Relaxed surfaces of MgIn2Te4 (I-4)

Miller indices refer to the conventional cell with roughly a = 6.3 Å, c = 12.4 Å. A slab's termination, or an adsorbate's site, needn't be the most stable one. Unless it was free, the lattice is the bulk crystal's, which may come from another functional.

A (103) slab (8 In, 4 Mg and 16 Te atoms), relaxed in r2SCAN+rVV10 with the first 10 atoms held:
28
Lattice="6.2803 0 0 -3.1401 11.3014 0 0 0 27.9771" pbc="T T F"
Te 1.715 3.196 11.735
Te 1.712 7.148 12.534
In 3.14 9.515 13.001
Te 4.565 0.341 13.627
In 0 2.556 13.868
Te 4.568 4.772 14.109
Mg 0 6.898 14.736
Te -1.425 9.262 15.204
Te 1.712 1.913 16.003
In 3.14 4.28 16.47
Te 2.224 3.279 7.607
Te 1.4 8.096 7.876
Mg 2.843 5.943 8.473
Te 4.197 1.582 8.668
In 0.009 3.357 9.556
Te -1.494 5.569 10.32
In 0.15 7.907 10.296
Te -1.736 10.015 10.58
Mg 3.093 0.811 11.295
Te 1.385 6.381 17.123
In 3.174 8.525 17.386
Te 1.542 10.852 17.469
Mg -0.079 1.771 18.251
Te 4.756 4.072 18.707
In -0.477 10.57 19.34
Te -1.474 8.044 19.564
In 2.123 4.447 20.281
Te 1.462 1.386 20.53

A (231) slab (12 In, 6 Mg and 24 Te atoms), relaxed in r2SCAN+rVV10 with the first 17 atoms held:
42
Lattice="7.6614 0 0 -2.4526 18.6306 0 0 0 26.1849" pbc="T T F"
Mg 2.574 4.573 11.014
Te -1.204 13.246 11.17
In 3.891 12.131 11.445
In 0 1.059 11.876
Te 2.671 1.91 11.876
Te 3.648 9.412 12.114
Te 5.303 16.927 12.345
Mg 2.635 16.175 12.739
Te 1.309 6.218 12.895
In 6.405 5.102 13.17
In 0.061 12.66 13.602
Te 2.731 13.512 13.601
Te 6.161 2.383 13.84
Te 0.155 9.898 14.071
Mg 5.148 9.146 14.464
Te 1.37 17.819 14.62
In -1.196 16.704 14.895
Te 2.62 1.069 7.224
Te 5.2 15.806 7.493
Mg -2.068 18.434 8.034
Te 2.742 12.383 8.889
In 3.066 15.204 8.922
Te -0.009 8.841 9.088
Te 6.422 1.589 9.423
In 3.794 0.568 9.601
Mg 0.282 11.416 9.802
Te 1.112 16.442 10.387
Te 5.238 5.384 10.546
In 5.582 8.174 10.613
Te 5.231 6.474 15.291
In 2.554 5.652 15.412
Te 2.543 2.876 15.74
Te -1.206 14.048 15.653
In 1.885 9.296 16.23
Mg -0.112 2.236 16.341
Te 4.096 10.734 16.442
In 2.665 17.748 17.016
Te -2.286 18.088 17.124
Te 1.075 6.944 17.334
In 4.18 2.43 17.942
Te 6.447 3.748 18.338
Te 1.154 18.602 19.098
